Relaxed structures: Pm-3m LaZn(100) on Pnma Sr3SiO(010)

4 cells of LaZn(100) on 1 of Sr3SiO(010), with [001] along [100]; the film is strained by −4.7% and −4.9% in the plane and +6.9% along its normal. The learned potential PET-MAD placed the film on the substrate, for up to three pairs of terminations. DFT then relaxed up to 6 Å on each side of the interface, with the rest of the substrate held and the rest of the film rigid, and the same atoms of each slab alone.

The interface (16 La, 10 O, 10 Si, 30 Sr and 16 Zn atoms), relaxed in r2SCAN+rVV10:
82
Lattice="7.1072 0 0 0 7.1204 0 0 0 53.76" pbc="T T F"
O 3.628 3.911 7.047
Sr 5.492 5.003 7.247
Sr 2.027 5.37 7.299
Sr 3.47 2.804 9.087
Sr 7.014 0.597 9.359
Si 0.224 3.663 9.423
Si 3.832 6.901 9.391
Sr 5.518 5.107 11.515
Sr 1.991 5.497 11.502
O 0.019 0.048 11.831
O 3.568 3.507 11.898
Sr 5.12 1.578 12.174
Sr 1.601 1.992 12.179
Si 3.437 0.025 14.374
Si 6.99 3.535 14.374
Sr 3.598 3.958 14.374
Sr 0.044 6.723 14.374
Sr 5.154 1.602 16.598
Sr 1.6 1.958 16.598
O 0 0 16.888
O 3.554 3.56 16.888
Sr 5.507 5.162 17.178
Sr 1.954 5.519 17.178
Sr 7.063 0.398 19.402
Sr 3.509 3.163 19.402
Si 0.117 3.585 19.402
Si 3.671 7.096 19.402
Sr 5.507 5.162 21.627
Sr 1.954 5.519 21.627
O 0 0 21.916
O 3.554 3.56 21.916
Sr 5.154 1.602 22.206
Sr 1.6 1.958 22.206
Si 3.437 0.025 24.431
Si 6.99 3.535 24.431
Sr 3.598 3.958 24.431
Sr 0.044 6.723 24.431
Sr 1.637 1.928 26.528
Sr 5.236 1.687 26.703
O 3.545 3.531 26.949
O 0.021 0.008 26.986
Sr 5.455 5.209 27.201
Sr 1.949 5.499 27.271
Si 0.206 3.483 28.986
Si 3.814 6.919 29.533
Sr 7.051 0.497 29.576
Sr 3.208 2.897 29.565
Sr 5.604 4.352 31.219
Sr 2.091 5.55 31.811
Zn 4.53 0.474 31.893
O 3.394 3.588 32.023
Zn 2.315 1.9 32.75
Zn 6.686 1.671 32.923
Zn 6.355 6.215 33.368
La 4.369 3.702 34.276
La 4.332 0.405 35.088
La 0.742 3.856 35.056
La 1.195 0.433 35.219
Zn 2.954 5.322 36.76
Zn 5.931 5.516 36.792
Zn 5.962 2.374 36.919
Zn 2.914 2.526 36.888
La 0.919 0.432 38.975
La 4.472 0.432 38.975
La 0.919 3.992 38.975
La 4.472 3.992 38.975
Zn 2.696 2.212 40.971
Zn 6.249 2.212 40.971
Zn 2.696 5.772 40.971
Zn 6.249 5.772 40.971
La 0.919 0.433 42.897
La 4.472 0.433 42.897
La 0.919 3.993 42.897
La 4.472 3.993 42.897
Zn 2.701 2.21 44.95
Zn 6.254 2.21 44.95
Zn 2.701 5.77 44.95
Zn 6.254 5.77 44.95
La 0.921 0.427 46.787
La 4.475 0.427 46.787
La 0.921 3.987 46.787
La 4.475 3.987 46.787

The strained slab of Pm-3m LaZn(100) alone (16 La and 16 Zn atoms), relaxed in r2SCAN+rVV10:
32
Lattice="7.1072 0 0 0 7.1204 0 0 0 26.88" pbc="T T F"
Zn 2.268 1.769 6.551
Zn 6.668 1.769 6.553
Zn 2.268 6.185 6.554
Zn 6.668 6.185 6.555
La 4.468 3.977 7.67
La 4.467 0.419 8.417
La 0.915 3.976 8.41
La 0.916 0.42 8.827
Zn 3.022 2.531 10.218
Zn 5.916 2.53 10.217
Zn 3.02 5.427 10.216
Zn 5.918 5.428 10.216
La 0.916 0.421 12.386
La 4.469 0.421 12.386
La 0.916 3.981 12.386
La 4.469 3.981 12.386
Zn 2.692 2.201 14.382
Zn 6.246 2.201 14.382
Zn 2.692 5.761 14.382
Zn 6.246 5.761 14.382
La 0.915 0.421 16.308
La 4.469 0.421 16.308
La 0.915 3.981 16.308
La 4.469 3.981 16.308
Zn 2.698 2.198 18.361
Zn 6.251 2.198 18.361
Zn 2.698 5.758 18.361
Zn 6.251 5.758 18.361
La 0.918 0.416 20.198
La 4.472 0.416 20.198
La 0.918 3.976 20.198
La 4.472 3.976 20.198

The interface (16 La, 10 O, 10 Si, 30 Sr and 16 Zn atoms), relaxed in r2SCAN+rVV10:
82
Lattice="7.1072 0 0 0 7.1204 0 0 0 53.76" pbc="T T F"
O 3.628 3.911 6.619
Sr 5.492 5.003 6.819
Sr 2.027 5.37 6.871
Sr 3.47 2.804 8.66
Sr 7.014 0.597 8.931
Si 0.224 3.663 8.995
Si 3.832 6.901 8.963
Sr 5.518 5.107 11.088
Sr 1.991 5.497 11.075
O 0.019 0.048 11.403
O 3.568 3.507 11.47
Sr 5.12 1.578 11.747
Sr 1.601 1.992 11.752
Si 3.437 0.025 13.946
Si 6.99 3.535 13.946
Sr 3.598 3.958 13.946
Sr 0.044 6.723 13.946
Sr 5.154 1.602 16.171
Sr 1.6 1.958 16.171
O 0 0 16.461
O 3.554 3.56 16.461
Sr 5.507 5.162 16.751
Sr 1.954 5.519 16.751
Sr 7.063 0.398 18.975
Sr 3.509 3.163 18.975
Si 0.117 3.585 18.975
Si 3.671 7.096 18.975
Sr 5.507 5.162 21.199
Sr 1.954 5.519 21.199
O 0 0 21.489
O 3.554 3.56 21.489
Sr 5.154 1.602 21.779
Sr 1.6 1.958 21.779
Si 3.437 0.025 24.003
Si 6.99 3.535 24.003
Sr 3.598 3.958 24.003
Sr 0.044 6.723 24.003
Sr 5.213 1.642 26.18
Sr 1.605 1.937 26.155
O 0.002 0.017 26.539
O 3.551 3.512 26.518
Sr 5.457 5.215 26.82
Sr 1.913 5.482 26.82
Si 0.12 3.577 28.84
Sr 3.499 2.99 28.975
Sr 7.094 0.517 29.105
Si 3.678 6.887 29.124
Sr 5.496 4.849 31.174
Sr 1.834 5.012 31.167
O 3.602 3.407 31.589
La 3.794 1.11 31.987
La 0.158 1.298 33.056
La 3.61 3.849 34.101
Zn 4.949 6.689 34.511
Zn 2.422 6.751 34.452
La 0.139 4.74 34.847
Zn 5.512 1.898 35.417
Zn 1.79 1.882 35.484
La 3.649 0.067 37.346
La 3.671 3.954 37.276
La 0.088 7.106 37.45
La 0.086 3.44 37.557
Zn 1.878 1.827 39.459
Zn 5.431 1.827 39.459
Zn 1.878 5.388 39.459
Zn 5.431 5.388 39.459
La 0.101 0.047 41.455
La 3.655 0.047 41.455
La 0.101 3.607 41.455
La 3.655 3.607 41.455
Zn 1.885 1.827 43.444
Zn 5.439 1.827 43.444
Zn 1.885 5.388 43.444
Zn 5.439 5.388 43.444
La 0.107 0.042 45.413
La 3.66 0.042 45.413
La 0.107 3.602 45.413
La 3.66 3.602 45.413
Zn 1.887 1.823 47.245
Zn 5.44 1.823 47.245
Zn 1.887 5.383 47.245
Zn 5.44 5.383 47.245

The strained slab of Pm-3m LaZn(100) alone (16 La and 16 Zn atoms), relaxed in r2SCAN+rVV10:
32
Lattice="7.1072 0 0 0 7.1204 0 0 0 26.88" pbc="T T F"
La 0.115 3.548 6.607
La 3.668 3.548 6.607
La 0.115 7.108 6.607
La 3.668 7.108 6.607
Zn 1.892 1.768 8.536
Zn 5.445 1.768 8.536
Zn 1.892 5.329 8.536
Zn 5.445 5.329 8.536
La 0.115 3.549 10.512
La 3.668 3.549 10.512
La 0.115 7.109 10.512
La 3.668 7.109 10.512
Zn 1.892 1.769 12.454
Zn 5.445 1.769 12.454
Zn 1.892 5.329 12.454
Zn 5.445 5.329 12.454
La 0.115 3.549 14.45
La 3.668 3.549 14.45
La 0.115 7.109 14.45
La 3.668 7.109 14.45
Zn 1.899 1.769 16.439
Zn 5.453 1.769 16.439
Zn 1.899 5.329 16.439
Zn 5.453 5.329 16.439
La 0.12 3.543 18.407
La 3.674 3.543 18.407
La 0.12 7.104 18.407
La 3.674 7.104 18.407
Zn 1.901 1.764 20.24
Zn 5.454 1.764 20.24
Zn 1.901 5.325 20.24
Zn 5.454 5.325 20.24
